Relaxed structures from a DFT study of these cases:
- MoO2Cl2 adsorbed on a full inhibitor layer of CF3COOH (bound by CF3COOH + OH* → C2O2F3* + H2O; 3.6 per nm²) on amorphous Al2O3 with 7.2 OH per nm²
- the reaction [C2F3O2]* + MoO2Cl2 → Cl* + [C2F3O2]MoO2Cl* at a full inhibitor layer of CF3COOH (bound by CF3COOH + OH* → C2O2F3* + H2O; 3.6 per nm²) on amorphous Al2O3 with 7.2 OH per nm²
- the reaction O-H* + MoO2Cl2 → O-MoO2Cl* + HCl at a full inhibitor layer of CF3COOH (bound by CF3COOH + OH* → C2O2F3* + H2O; 3.6 per nm²) on amorphous Al2O3 with 7.2 OH per nm²
- MoO2Cl2 adsorbed on a full inhibitor layer of CF3COOH (bound by CF3COOH + OH* → C2O2F3* + H2O; 3.6 per nm²), less one molecule per cell, on amorphous Al2O3 with 7.2 OH per nm²
- the reaction O-H* + MoO2Cl2 → O-MoO2Cl* + HCl at a full inhibitor layer of CF3COOH (bound by CF3COOH + OH* → C2O2F3* + H2O; 3.6 per nm²), less one molecule per cell, on amorphous Al2O3 with 7.2 OH per nm²
- the reaction [C2F3O2]* + MoO2Cl2 → Cl* + [C2F3O2]MoO2Cl* at a full inhibitor layer of CF3COOH (bound by CF3COOH + OH* → C2O2F3* + H2O; 3.6 per nm²), less one molecule per cell, on amorphous Al2O3 with 7.2 OH per nm²

They can include metastable forms and reference structures, such as a clean host or a free molecule. Learned potentials proposed many of the starting structures, and made any amorphous part.

A slab (Al36C8Cl2F12H10MoO67), relaxed in r2SCAN+rVV10 with the first 52 atoms held:
136
Lattice="10.3634 0 0 -0.0736 10.699 0 0 0 27.5" pbc="T T F"
H 0.559 4.656 6
H 9.607 0.713 6.199
H 5.632 10.403 6.731
O 0.467 5.129 6.829
O 9.748 10.666 6.761
H 9.216 6.821 7.071
O 5.081 10.394 7.52
H 5.85 3.325 7.611
H 1.074 0.032 7.696
O 8.667 6.339 7.703
O 9.895 2.857 7.856
O 7.309 9.059 7.923
O 7.394 1.112 8.008
O 5.21 2.731 8.013
O 2.407 3.369 8.13
Al 9.449 4.684 8.081
Al 1.776 5.05 8.104
O 2.843 6.349 8.106
Al 8.641 10.293 8.097
O 1.708 0.529 8.281
Al 1.059 2.227 8.485
Al 5.694 1.061 8.626
O 7.882 4.029 8.639
O 9.609 8.793 8.656
Al 8.473 2.212 8.85
Al 5.698 9.097 8.78
Al 8.071 7.672 8.858
O 3.776 9.044 9.201
Al 3.864 3.176 9.336
O 0.419 4.942 9.326
O 9.387 0.712 9.424
Al 3.141 7.388 9.432
O 4.031 1.361 9.509
O 6.329 7.542 9.528
Al 2.936 10.63 9.5
O 5.972 10.427 9.972
Al 6.879 4.149 10.114
O 0.801 2.328 10.245
O 5.134 4.168 10.174
Al 10.305 8.272 10.16
O 1.593 7.613 10.329
O 9.011 7.104 10.36
O 7.605 2.534 10.503
O 2.728 4.054 10.619
Al 0.226 0.58 10.739
O 4.096 6.629 10.674
Al 0.954 4.024 10.781
O 1.936 10.629 10.955
O 7.274 5.504 11.122
Al 5.875 6.843 11.183
O 9.971 9.604 11.252
Al 4.009 4.947 11.604
Al 8.882 5.935 11.702
Al 5.907 10.128 11.65
O 10.046 4.554 11.93
Al 8.058 1.815 12.1
Al 1.999 7.243 12.076
O 6.388 8.436 12.185
O 9.771 1.294 12.264
O 4.401 10.5 12.545
O 6.908 0.556 12.587
O 2.494 5.644 12.631
O 5.275 5.946 12.588
O 0.271 7.442 12.634
Al 2.538 10.412 12.659
O 4.534 3.568 12.769
Al 10.116 9.151 12.896
O 2.731 8.559 13.016
O 2.342 1.454 13.233
O 7.681 3.139 13.183
O 8.61 5.953 13.514
O 0.885 10.249 13.544
Al 6.05 3.328 13.749
Al 0.459 1.23 13.829
Al 3.536 2.554 13.78
Al 9.658 4.359 13.775
Al 7.109 8.437 13.838
O 8.845 8.651 13.986
Al 5.337 0.185 14.075
O 0.22 2.92 14.345
Al 5.229 6.126 14.278
Al 9.977 7.038 14.378
O 5.097 1.883 14.478
O 0.549 5.507 14.49
Al 2.281 5.46 14.457
H 1.645 3.381 14.749
O 3.625 6.641 14.732
O 2.612 3.722 14.787
O 6.568 7.117 14.839
Al 2.86 8.316 14.845
O 6.599 9.89 14.761
O 6.063 4.679 14.886
O 3.869 9.897 15.021
O 9.159 1.026 15.065
O 1.035 8.053 15.105
Al 7.636 5.617 15.293
O 8.713 4.184 15.396
O 1.48 0.974 15.728
Al 7.963 10.562 15.658
Al 9.414 2.643 15.815
O 9.017 6.738 15.948
H 0.785 8.267 16.035
H 3.836 10.145 15.956
H 9.634 6.203 16.465
C 1.374 1.678 16.74
O 2.205 5.981 16.741
O 3.03 8.095 16.734
O 6.914 0.774 16.817
O 8.789 9.563 16.826
O 0.45 2.498 17.019
F 3.685 1.794 17.097
O 8.242 2.493 17.348
O 7.05 5.497 17.264
C 2.715 6.978 17.261
C 7.267 1.745 17.532
O 0.259 8.589 17.647
C 2.532 1.538 17.75
C 9.643 9.304 17.737
F 2.606 0.276 18.197
F 5.631 3.131 18.495
O 7.626 7.718 18.745
C 6.391 2.058 18.764
F 2.437 2.36 18.783
Mo 7.676 6.052 18.762
C 3.109 6.91 18.754
F 4.459 7.025 18.845
Cl 9.794 5.389 18.958
F 10.241 0.458 19.091
F 5.601 1.044 19.088
C 9.418 10.034 19.088
F 2.765 5.751 19.316
F 8.145 10.413 19.27
F 2.574 7.902 19.464
F 7.167 2.352 19.812
F 9.787 9.284 20.12
Cl 6.516 5.378 20.534

A slab (Al36C8Cl2F12H10MoO67), relaxed in r2SCAN+rVV10 with the first 52 atoms held:
136
Lattice="10.3634 0 0 -0.0736 10.699 0 0 0 27.5" pbc="T T F"
H 0.559 4.656 6
H 9.607 0.713 6.199
H 5.632 10.403 6.731
O 0.467 5.129 6.829
O 9.748 10.666 6.761
H 9.216 6.821 7.071
O 5.081 10.394 7.52
H 5.85 3.325 7.611
H 1.074 0.032 7.696
O 8.667 6.339 7.703
O 9.895 2.857 7.856
O 7.309 9.059 7.923
O 7.394 1.112 8.008
O 5.21 2.731 8.013
O 2.407 3.369 8.13
Al 9.449 4.684 8.081
Al 1.776 5.05 8.104
O 2.843 6.349 8.106
Al 8.641 10.293 8.097
O 1.708 0.529 8.281
Al 1.059 2.227 8.485
Al 5.694 1.061 8.626
O 7.882 4.029 8.639
O 9.609 8.793 8.656
Al 8.473 2.212 8.85
Al 5.698 9.097 8.78
Al 8.071 7.672 8.858
O 3.776 9.044 9.201
Al 3.864 3.176 9.336
O 0.419 4.942 9.326
O 9.387 0.712 9.424
Al 3.141 7.388 9.432
O 4.031 1.361 9.509
O 6.329 7.542 9.528
Al 2.936 10.63 9.5
O 5.972 10.427 9.972
Al 6.879 4.149 10.114
O 0.801 2.328 10.245
O 5.134 4.168 10.174
Al 10.305 8.272 10.16
O 1.593 7.613 10.329
O 9.011 7.104 10.36
O 7.605 2.534 10.503
O 2.728 4.054 10.619
Al 0.226 0.58 10.739
O 4.096 6.629 10.674
Al 0.954 4.024 10.781
O 1.936 10.629 10.955
O 7.274 5.504 11.122
Al 5.875 6.843 11.183
O 9.971 9.604 11.252
Al 4.009 4.947 11.604
Al 5.912 10.124 11.647
Al 8.881 5.94 11.708
O 10.051 4.562 11.936
Al 8.055 1.816 12.102
Al 1.992 7.268 12.071
O 6.394 8.432 12.181
O 9.767 1.291 12.264
O 4.4 10.499 12.521
O 6.906 0.558 12.585
O 2.482 5.651 12.576
O 5.25 5.97 12.611
O 0.275 7.451 12.649
Al 2.541 10.404 12.67
O 4.523 3.582 12.777
Al 10.102 9.157 12.9
O 2.738 8.542 13.042
O 2.336 1.451 13.225
O 7.676 3.145 13.181
O 8.614 5.963 13.519
O 0.882 10.244 13.548
Al 0.452 1.227 13.834
Al 3.536 2.54 13.773
Al 6.046 3.335 13.754
Al 9.643 4.366 13.783
Al 7.099 8.427 13.844
O 8.835 8.653 13.992
Al 5.331 0.183 14.059
O 0.21 2.924 14.34
Al 2.272 5.416 14.331
Al 5.19 6.122 14.313
Al 9.982 7.046 14.4
O 5.099 1.884 14.464
O 0.56 5.51 14.506
H 1.623 3.366 14.735
O 2.595 3.711 14.765
O 3.553 6.58 14.812
O 6.588 9.887 14.751
O 6.05 4.679 14.897
O 6.54 7.116 14.851
Al 2.839 8.315 14.89
O 3.85 9.936 14.967
O 9.154 1.025 15.061
O 1.023 8.056 15.143
Al 7.62 5.624 15.321
O 8.703 4.19 15.397
O 1.48 0.997 15.726
Al 7.95 10.561 15.651
Al 9.4 2.644 15.816
H 3.804 10.193 15.9
O 9.009 6.748 15.953
H 0.779 8.267 16.076
H 9.621 6.249 16.511
C 1.376 1.712 16.73
O 3.094 8.313 16.742
O 6.89 0.786 16.793
O 8.753 9.569 16.837
O 0.441 2.521 17.009
F 3.7 1.627 17.057
O 2.162 6.305 17.218
O 8.227 2.493 17.337
O 7.042 5.519 17.265
C 7.245 1.751 17.514
C 2.785 7.313 17.495
C 2.536 1.606 17.743
O 0.252 8.675 17.684
C 9.613 9.357 17.759
F 2.479 0.439 18.392
F 5.583 3.125 18.441
F 2.548 2.594 18.625
C 6.363 2.072 18.738
Mo 7.628 6.038 18.796
F 4.715 7.597 18.845
O 7.673 7.702 18.791
C 3.362 7.489 18.92
Cl 9.716 5.308 19.035
F 10.094 0.573 19.063
F 5.593 1.053 19.085
C 9.348 10.101 19.095
F 8.053 10.402 19.276
F 2.908 8.595 19.514
F 3.087 6.448 19.705
F 7.133 2.407 19.779
F 9.771 9.404 20.141
Cl 6.356 5.407 20.505

A slab (Al36C8F12H10O65), relaxed in r2SCAN+rVV10 with the first 52 atoms held:
131
Lattice="10.3634 0 0 -0.0736 10.699 0 0 0 27.5" pbc="T T F"
H 0.559 4.656 6
H 9.607 0.713 6.199
H 5.632 10.403 6.731
O 0.467 5.129 6.829
O 9.748 10.666 6.761
H 9.216 6.821 7.071
O 5.081 10.394 7.52
H 5.85 3.325 7.611
H 1.074 0.032 7.696
O 8.667 6.339 7.703
O 9.895 2.857 7.856
O 7.309 9.059 7.923
O 7.394 1.112 8.008
O 5.21 2.731 8.013
O 2.407 3.369 8.13
Al 9.449 4.684 8.081
Al 1.776 5.05 8.104
O 2.843 6.349 8.106
Al 8.641 10.293 8.097
O 1.708 0.529 8.281
Al 1.059 2.227 8.485
Al 5.694 1.061 8.626
O 7.882 4.029 8.639
O 9.609 8.793 8.656
Al 8.473 2.212 8.85
Al 5.698 9.097 8.78
Al 8.071 7.672 8.858
O 3.776 9.044 9.201
Al 3.864 3.176 9.336
O 0.419 4.942 9.326
O 9.387 0.712 9.424
Al 3.141 7.388 9.432
O 4.031 1.361 9.509
O 6.329 7.542 9.528
Al 2.936 10.63 9.5
O 5.972 10.427 9.972
Al 6.879 4.149 10.114
O 0.801 2.328 10.245
O 5.134 4.168 10.174
Al 10.305 8.272 10.16
O 1.593 7.613 10.329
O 9.011 7.104 10.36
O 7.605 2.534 10.503
O 2.728 4.054 10.619
Al 0.226 0.58 10.739
O 4.096 6.629 10.674
Al 0.954 4.024 10.781
O 1.936 10.629 10.955
O 7.274 5.504 11.122
Al 5.875 6.843 11.183
O 9.971 9.604 11.252
Al 4.009 4.947 11.604
Al 8.892 5.927 11.68
Al 5.909 10.141 11.658
O 10.048 4.539 11.928
Al 8.062 1.809 12.095
Al 1.991 7.223 12.082
O 6.369 8.436 12.173
O 9.784 1.309 12.269
O 6.971 0.521 12.557
O 5.282 5.926 12.58
O 0.254 7.428 12.622
O 4.397 10.503 12.565
O 2.502 5.639 12.667
Al 2.526 10.403 12.658
O 4.524 3.566 12.775
Al 10.106 9.141 12.896
O 2.719 8.554 13.008
O 2.327 1.449 13.237
O 7.644 3.119 13.182
O 8.615 5.937 13.48
O 0.875 10.243 13.547
Al 0.463 1.222 13.831
Al 3.509 2.564 13.774
Al 6.026 3.313 13.762
Al 9.707 4.339 13.768
Al 7.092 8.478 13.82
O 8.831 8.636 13.984
Al 5.224 0.161 14.145
Al 5.216 6.138 14.264
O 0.21 2.893 14.379
Al 9.967 7.034 14.386
O 5.051 1.878 14.493
O 0.541 5.511 14.469
Al 2.279 5.476 14.544
O 3.638 6.683 14.727
H 1.671 3.369 14.832
O 2.622 3.721 14.816
O 6.572 7.117 14.774
Al 2.826 8.318 14.84
O 6.523 9.897 14.756
O 6.072 4.695 14.897
O 3.746 9.934 15.049
O 9.122 0.984 15.119
Al 7.673 5.621 15.066
O 0.991 8.075 15.072
O 8.704 4.187 15.352
Al 7.839 10.603 15.709
O 1.495 0.952 15.77
Al 9.371 2.629 15.817
O 8.92 6.718 15.925
H 0.692 8.517 15.905
H 3.524 10.313 15.915
O 2.126 5.903 16.558
H 9.44 6.219 16.566
O 6.756 0.913 16.74
O 2.89 8.032 16.743
C 1.248 1.525 16.837
O 8.298 9.493 16.991
O 0.328 2.366 17.073
C 2.477 6.922 17.188
O 8.123 2.593 17.276
C 7.065 1.958 17.376
O 0.083 8.949 17.379
F 4.992 3.013 17.587
F 3.195 0.467 17.711
C 9.269 9.02 17.679
C 2.11 1.185 18.072
C 5.984 2.502 18.333
F 2.525 2.287 18.689
C 2.386 6.798 18.726
F 1.401 0.454 18.935
F 8.555 7.139 18.916
F 5.491 1.527 19.093
F 6.466 3.46 19.115
F 1.172 6.353 19.076
C 8.825 8.452 19.053
F 3.294 5.904 19.152
F 2.611 7.952 19.342
F 7.726 9.056 19.51
F 9.792 8.588 19.953

A slab (Al36C8Cl2F12H10MoO67), relaxed in r2SCAN+rVV10 with the first 52 atoms held:
136
Lattice="10.3634 0 0 -0.0736 10.699 0 0 0 27.5" pbc="T T F"
H 0.559 4.656 6
H 9.607 0.713 6.199
H 5.632 10.403 6.731
O 0.467 5.129 6.829
O 9.748 10.666 6.761
H 9.216 6.821 7.071
O 5.081 10.394 7.52
H 5.85 3.325 7.611
H 1.074 0.032 7.696
O 8.667 6.339 7.703
O 9.895 2.857 7.856
O 7.309 9.059 7.923
O 7.394 1.112 8.008
O 5.21 2.731 8.013
O 2.407 3.369 8.13
Al 9.449 4.684 8.081
Al 1.776 5.05 8.104
O 2.843 6.349 8.106
Al 8.641 10.293 8.097
O 1.708 0.529 8.281
Al 1.059 2.227 8.485
Al 5.694 1.061 8.626
O 7.882 4.029 8.639
O 9.609 8.793 8.656
Al 8.473 2.212 8.85
Al 5.698 9.097 8.78
Al 8.071 7.672 8.858
O 3.776 9.044 9.201
Al 3.864 3.176 9.336
O 0.419 4.942 9.326
O 9.387 0.712 9.424
Al 3.141 7.388 9.432
O 4.031 1.361 9.509
O 6.329 7.542 9.528
Al 2.936 10.63 9.5
O 5.972 10.427 9.972
Al 6.879 4.149 10.114
O 0.801 2.328 10.245
O 5.134 4.168 10.174
Al 10.305 8.272 10.16
O 1.593 7.613 10.329
O 9.011 7.104 10.36
O 7.605 2.534 10.503
O 2.728 4.054 10.619
Al 0.226 0.58 10.739
O 4.096 6.629 10.674
Al 0.954 4.024 10.781
O 1.936 10.629 10.955
O 7.274 5.504 11.122
Al 5.875 6.843 11.183
O 9.971 9.604 11.252
Al 4.009 4.947 11.604
Al 5.905 10.111 11.646
Al 8.876 5.946 11.716
O 10.072 4.586 11.945
Al 8.042 1.813 12.107
Al 1.99 7.278 12.077
O 6.413 8.44 12.199
O 9.762 1.301 12.255
O 4.404 10.496 12.54
O 6.892 0.542 12.601
O 2.493 5.662 12.574
O 5.237 5.972 12.607
O 0.296 7.473 12.689
Al 2.544 10.42 12.663
O 4.504 3.578 12.77
Al 10.103 9.166 12.903
O 7.618 3.142 13.141
O 2.749 8.549 13.052
O 2.34 1.46 13.206
O 8.646 5.995 13.526
O 0.888 10.256 13.527
Al 6.023 3.337 13.744
Al 0.447 1.242 13.828
Al 3.533 2.536 13.779
Al 9.721 4.421 13.791
Al 7.126 8.462 13.876
Al 5.402 0.197 14.049
O 8.866 8.684 14.036
O 0.277 2.96 14.333
Al 2.301 5.41 14.316
Al 5.192 6.134 14.307
O 5.089 1.881 14.474
O 0.603 5.563 14.538
Al 9.983 7.073 14.472
H 1.629 3.369 14.739
O 2.618 3.719 14.78
O 3.551 6.596 14.844
O 6.532 7.127 14.815
O 6.66 9.93 14.81
O 6.032 4.682 14.875
Al 2.875 8.33 14.873
O 9.142 1.103 14.989
O 3.935 9.868 15.008
O 1.054 8.123 15.205
O 8.723 4.197 15.307
Al 7.611 5.593 15.29
O 1.486 0.927 15.655
Al 8.009 10.645 15.723
Al 9.436 2.691 15.807
H 3.949 10.132 15.939
O 8.975 6.802 15.972
H 0.79 8.328 16.114
C 1.334 1.539 16.72
O 3.126 8.282 16.85
O 6.94 0.827 16.875
O 9.182 10.053 16.934
O 0.458 2.402 16.997
O 7.129 5.602 17.178
O 2.035 6.382 17.166
O 8.245 2.593 17.274
F 3.541 0.949 17.351
C 7.245 1.894 17.481
C 2.7 7.378 17.589
O 7.323 8.27 17.602
H 1.248 5.905 17.775
Mo 8.218 6.836 17.753
C 2.308 1.156 17.853
F 5.289 3.103 17.911
C 9.556 9.479 17.995
O 10.025 8.336 18.062
Cl 10.189 5.208 18.309
F 1.827 10.683 18.387
C 6.246 2.403 18.544
F 2.384 2.06 18.809
F 9.783 0.88 19.13
C 3.09 7.414 19.084
F 5.676 1.389 19.191
F 4.145 6.6 19.233
C 9.376 10.294 19.308
F 6.847 3.196 19.418
F 3.426 8.635 19.472
F 8.08 10.259 19.647
F 2.093 6.966 19.842
Cl 8.028 6.727 20.037
F 10.099 9.788 20.292

A slab (Al36C8ClF12H9MoO67), relaxed in r2SCAN+rVV10 with the first 52 atoms held:
134
Lattice="10.3634 0 0 -0.0736 10.699 0 0 0 27.5" pbc="T T F"
H 0.559 4.656 6
H 9.607 0.713 6.199
H 5.632 10.403 6.731
O 0.467 5.129 6.829
O 9.748 10.666 6.761
H 9.216 6.821 7.071
O 5.081 10.394 7.52
H 5.85 3.325 7.611
H 1.074 0.032 7.696
O 8.667 6.339 7.703
O 9.895 2.857 7.856
O 7.309 9.059 7.923
O 7.394 1.112 8.008
O 5.21 2.731 8.013
O 2.407 3.369 8.13
Al 9.449 4.684 8.081
Al 1.776 5.05 8.104
O 2.843 6.349 8.106
Al 8.641 10.293 8.097
O 1.708 0.529 8.281
Al 1.059 2.227 8.485
Al 5.694 1.061 8.626
O 7.882 4.029 8.639
O 9.609 8.793 8.656
Al 8.473 2.212 8.85
Al 5.698 9.097 8.78
Al 8.071 7.672 8.858
O 3.776 9.044 9.201
Al 3.864 3.176 9.336
O 0.419 4.942 9.326
O 9.387 0.712 9.424
Al 3.141 7.388 9.432
O 4.031 1.361 9.509
O 6.329 7.542 9.528
Al 2.936 10.63 9.5
O 5.972 10.427 9.972
Al 6.879 4.149 10.114
O 0.801 2.328 10.245
O 5.134 4.168 10.174
Al 10.305 8.272 10.16
O 1.593 7.613 10.329
O 9.011 7.104 10.36
O 7.605 2.534 10.503
O 2.728 4.054 10.619
Al 0.226 0.58 10.739
O 4.096 6.629 10.674
Al 0.954 4.024 10.781
O 1.936 10.629 10.955
O 7.274 5.504 11.122
Al 5.875 6.843 11.183
O 9.971 9.604 11.252
Al 4.009 4.947 11.604
Al 8.881 5.944 11.712
Al 5.909 10.121 11.651
O 10.056 4.57 11.939
Al 8.055 1.809 12.1
Al 2.003 7.225 12.085
O 6.388 8.429 12.199
O 9.771 1.301 12.26
O 4.397 10.486 12.54
O 6.922 0.537 12.584
O 5.286 5.923 12.57
O 0.27 7.433 12.639
O 4.513 3.538 12.728
O 2.509 5.637 12.666
Al 2.529 10.402 12.655
Al 10.111 9.146 12.892
O 2.719 8.559 13.013
O 2.325 1.448 13.214
O 7.644 3.12 13.181
O 0.875 10.245 13.539
O 8.628 5.948 13.553
Al 6.008 3.284 13.705
Al 0.459 1.227 13.821
Al 3.512 2.55 13.755
Al 9.742 4.389 13.782
Al 7.119 8.452 13.856
O 8.855 8.627 13.986
Al 5.296 0.166 14.084
Al 5.224 6.132 14.249
O 0.251 2.925 14.34
Al 10.013 7.061 14.404
O 5.06 1.867 14.46
O 0.577 5.539 14.505
Al 2.315 5.479 14.549
O 3.658 6.697 14.696
H 1.672 3.382 14.764
O 2.638 3.717 14.794
O 6.011 4.644 14.831
O 6.595 7.083 14.81
Al 2.86 8.331 14.848
O 6.576 9.898 14.779
O 3.827 9.915 15.024
O 9.146 1.052 15.057
O 1.041 8.09 15.126
Al 7.571 5.515 15.169
O 8.764 4.213 15.372
O 1.498 0.942 15.708
Al 7.878 10.677 15.687
Al 9.45 2.656 15.81
H 3.713 10.265 15.921
O 9.114 6.861 16.044
H 0.776 8.403 16.025
O 2.29 5.874 16.587
C 1.39 1.627 16.732
O 3.023 8.015 16.745
O 6.818 0.963 16.764
O 8.643 9.657 16.869
O 0.482 2.466 17.001
O 7.144 5.504 17.141
F 3.663 1.185 17.185
C 2.747 6.862 17.193
O 8.273 2.565 17.302
C 7.206 1.951 17.448
O 0.252 8.916 17.602
Mo 8.6 6.288 17.677
C 9.565 9.512 17.749
C 2.483 1.433 17.807
F 5.338 3.266 17.954
C 6.246 2.474 18.539
F 2.21 0.371 18.568
F 2.63 2.498 18.576
C 3.062 6.69 18.699
O 8.161 7.533 18.716
Cl 10.041 4.975 18.768
F 4.333 7.048 18.934
F 9.86 0.755 19.051
F 2.906 5.428 19.095
C 9.275 10.203 19.109
F 5.62 1.474 19.152
F 7.965 10.332 19.341
F 6.911 3.186 19.444
F 2.263 7.469 19.436
F 9.841 9.565 20.118

A slab (Al36C8F12H10O65), relaxed in r2SCAN+rVV10 with the first 52 atoms held:
131
Lattice="10.3634 0 0 -0.0736 10.699 0 0 0 27.5" pbc="T T F"
H 0.559 4.656 6
H 9.607 0.713 6.199
H 5.632 10.403 6.731
O 0.467 5.129 6.829
O 9.748 10.666 6.761
H 9.216 6.821 7.071
O 5.081 10.394 7.52
H 5.85 3.325 7.611
H 1.074 0.032 7.696
O 8.667 6.339 7.703
O 9.895 2.857 7.856
O 7.309 9.059 7.923
O 7.394 1.112 8.008
O 5.21 2.731 8.013
O 2.407 3.369 8.13
Al 9.449 4.684 8.081
Al 1.776 5.05 8.104
O 2.843 6.349 8.106
Al 8.641 10.293 8.097
O 1.708 0.529 8.281
Al 1.059 2.227 8.485
Al 5.694 1.061 8.626
O 7.882 4.029 8.639
O 9.609 8.793 8.656
Al 8.473 2.212 8.85
Al 5.698 9.097 8.78
Al 8.071 7.672 8.858
O 3.776 9.044 9.201
Al 3.864 3.176 9.336
O 0.419 4.942 9.326
O 9.387 0.712 9.424
Al 3.141 7.388 9.432
O 4.031 1.361 9.509
O 6.329 7.542 9.528
Al 2.936 10.63 9.5
O 5.972 10.427 9.972
Al 6.879 4.149 10.114
O 0.801 2.328 10.245
O 5.134 4.168 10.174
Al 10.305 8.272 10.16
O 1.593 7.613 10.329
O 9.011 7.104 10.36
O 7.605 2.534 10.503
O 2.728 4.054 10.619
Al 0.226 0.58 10.739
O 4.096 6.629 10.674
Al 0.954 4.024 10.781
O 1.936 10.629 10.955
O 7.274 5.504 11.122
Al 5.875 6.843 11.183
O 9.971 9.604 11.252
Al 4.009 4.947 11.604
Al 5.901 10.121 11.638
Al 8.887 5.935 11.693
O 10.063 4.564 11.938
Al 8.038 1.812 12.108
Al 1.985 7.283 12.075
O 6.393 8.441 12.172
O 9.753 1.281 12.276
O 4.394 10.519 12.489
O 6.886 0.551 12.59
O 2.483 5.662 12.564
O 5.235 5.98 12.624
O 0.279 7.459 12.677
Al 2.546 10.411 12.683
O 4.497 3.603 12.797
Al 10.09 9.162 12.902
O 2.747 8.539 13.049
O 2.32 1.454 13.226
O 7.612 3.143 13.155
O 8.629 5.964 13.49
O 0.885 10.228 13.561
Al 3.513 2.542 13.779
Al 6.016 3.354 13.776
Al 9.702 4.365 13.779
Al 7.087 8.482 13.839
Al 0.44 1.206 13.872
Al 5.344 0.218 14.025
O 8.828 8.672 14
O 0.214 2.912 14.344
Al 2.274 5.415 14.298
Al 5.151 6.153 14.33
O 5.078 1.904 14.477
O 0.571 5.519 14.517
Al 9.997 7.058 14.46
H 1.616 3.365 14.763
O 2.586 3.72 14.775
O 6.515 7.144 14.8
O 6.571 9.923 14.764
O 6.054 4.721 14.918
O 3.509 6.589 14.876
Al 2.822 8.363 14.899
O 3.803 10.015 14.89
O 9.141 1.007 15.09
Al 7.664 5.645 15.085
O 1.029 8.033 15.205
O 8.688 4.197 15.312
O 1.456 0.985 15.737
Al 7.931 10.556 15.721
Al 9.364 2.657 15.821
H 3.678 10.366 15.785
O 8.898 6.724 15.913
H 0.881 8.179 16.188
H 8.639 7.502 16.431
O 3.142 8.487 16.742
C 1.312 1.672 16.761
O 6.932 0.774 16.902
O 8.487 9.278 16.86
O 0.405 2.517 17.004
F 3.54 1.086 17.317
O 8.156 2.609 17.267
C 7.238 1.822 17.535
O 1.138 8.388 17.749
C 2.364 8.436 17.755
C 2.37 1.489 17.872
C 8.958 9.7 18.015
O 9.441 0.115 18.234
F 5.438 3.104 18.289
F 2.594 2.613 18.534
F 1.985 0.544 18.73
C 6.338 2.206 18.729
F 8.899 7.409 18.726
C 3.128 8.393 19.099
F 4.114 9.299 19.122
F 5.692 1.153 19.213
F 3.683 7.175 19.235
C 8.804 8.673 19.157
F 7.054 2.764 19.696
F 7.565 8.839 19.665
F 2.324 8.61 20.13
F 9.684 8.873 20.121

A slab (Al36C8Cl2F12H10MoO67), relaxed in r2SCAN+rVV10 with the first 52 atoms held:
136
Lattice="10.3634 0 0 -0.0736 10.699 0 0 0 27.5" pbc="T T F"
H 0.559 4.656 6
H 9.607 0.713 6.199
H 5.632 10.403 6.731
O 0.467 5.129 6.829
O 9.748 10.666 6.761
H 9.216 6.821 7.071
O 5.081 10.394 7.52
H 5.85 3.325 7.611
H 1.074 0.032 7.696
O 8.667 6.339 7.703
O 9.895 2.857 7.856
O 7.309 9.059 7.923
O 7.394 1.112 8.008
O 5.21 2.731 8.013
O 2.407 3.369 8.13
Al 9.449 4.684 8.081
Al 1.776 5.05 8.104
O 2.843 6.349 8.106
Al 8.641 10.293 8.097
O 1.708 0.529 8.281
Al 1.059 2.227 8.485
Al 5.694 1.061 8.626
O 7.882 4.029 8.639
O 9.609 8.793 8.656
Al 8.473 2.212 8.85
Al 5.698 9.097 8.78
Al 8.071 7.672 8.858
O 3.776 9.044 9.201
Al 3.864 3.176 9.336
O 0.419 4.942 9.326
O 9.387 0.712 9.424
Al 3.141 7.388 9.432
O 4.031 1.361 9.509
O 6.329 7.542 9.528
Al 2.936 10.63 9.5
O 5.972 10.427 9.972
Al 6.879 4.149 10.114
O 0.801 2.328 10.245
O 5.134 4.168 10.174
Al 10.305 8.272 10.16
O 1.593 7.613 10.329
O 9.011 7.104 10.36
O 7.605 2.534 10.503
O 2.728 4.054 10.619
Al 0.226 0.58 10.739
O 4.096 6.629 10.674
Al 0.954 4.024 10.781
O 1.936 10.629 10.955
O 7.274 5.504 11.122
Al 5.875 6.843 11.183
O 9.971 9.604 11.252
Al 4.009 4.947 11.604
Al 8.876 5.932 11.688
Al 5.908 10.126 11.652
O 10.072 4.584 11.931
Al 8.013 1.807 12.087
Al 1.997 7.286 12.088
O 9.737 1.294 12.222
O 6.385 8.432 12.175
O 4.408 10.536 12.53
O 6.982 0.481 12.566
O 2.467 5.643 12.561
O 5.251 5.951 12.605
O 0.313 7.509 12.726
Al 2.55 10.416 12.713
O 4.44 3.604 12.834
Al 10.086 9.191 12.91
O 7.552 3.106 13.134
O 2.751 8.562 13.054
O 2.305 1.456 13.32
O 8.671 6.014 13.479
O 0.864 10.269 13.598
Al 0.38 1.269 13.732
Al 5.989 3.339 13.78
Al 9.79 4.412 13.774
Al 7.1 8.498 13.834
Al 3.497 2.552 13.865
O 8.841 8.724 14.04
Al 5.264 0.177 14.127
O 0.227 2.922 14.272
Al 2.307 5.398 14.309
Al 5.188 6.133 14.312
O 5.068 1.888 14.498
O 0.615 5.553 14.539
Al 10.039 7.095 14.485
O 3.549 6.587 14.776
O 6.541 7.144 14.779
O 6.573 9.933 14.777
O 6.093 4.714 14.9
Al 2.89 8.353 14.906
O 3.732 10.038 14.941
O 2.818 3.804 14.969
O 9.293 1.013 15.125
Al 7.693 5.647 15.057
O 8.732 4.224 15.244
O 1.107 8.013 15.319
H 2.224 3.505 15.699
Al 7.958 10.637 15.662
Al 9.494 2.728 15.789
H 3.493 10.427 15.831
O 8.915 6.743 15.919
H 1.182 7.584 16.211
H 8.61 7.51 16.42
O 3.442 8.234 16.691
O 6.931 0.897 16.765
O 8.536 9.434 16.896
O 2.663 0.388 17.001
O 8.182 2.701 17.148
Cl 0.785 2.953 17.228
C 7.203 1.983 17.358
F 4.835 5.573 17.365
O 2.092 6.584 17.38
C 3.154 7.187 17.375
F 4.953 2.338 17.992
C 9.006 9.767 18.045
C 2.545 0.148 18.193
C 4.341 6.57 18.154
F 4.77 10.184 18.311
O 9.294 0.222 18.405
F 5.344 7.42 18.37
C 6.211 2.426 18.456
F 0.161 8.075 18.588
F 6.437 3.673 18.833
F 8.415 7.589 18.766
O 1.504 0.293 18.915
C 9.324 8.552 18.949
C 3.648 10.268 19.024
F 3.968 6.034 19.305
F 6.338 1.617 19.508
F 3.325 9.037 19.468
O 9.199 2.533 19.719
Mo 0.151 1.501 19.882
F 3.95 0.333 20.092
F 9.351 8.883 20.225
Cl 1.795 2.877 20.598
O 10.152 0.588 21.232
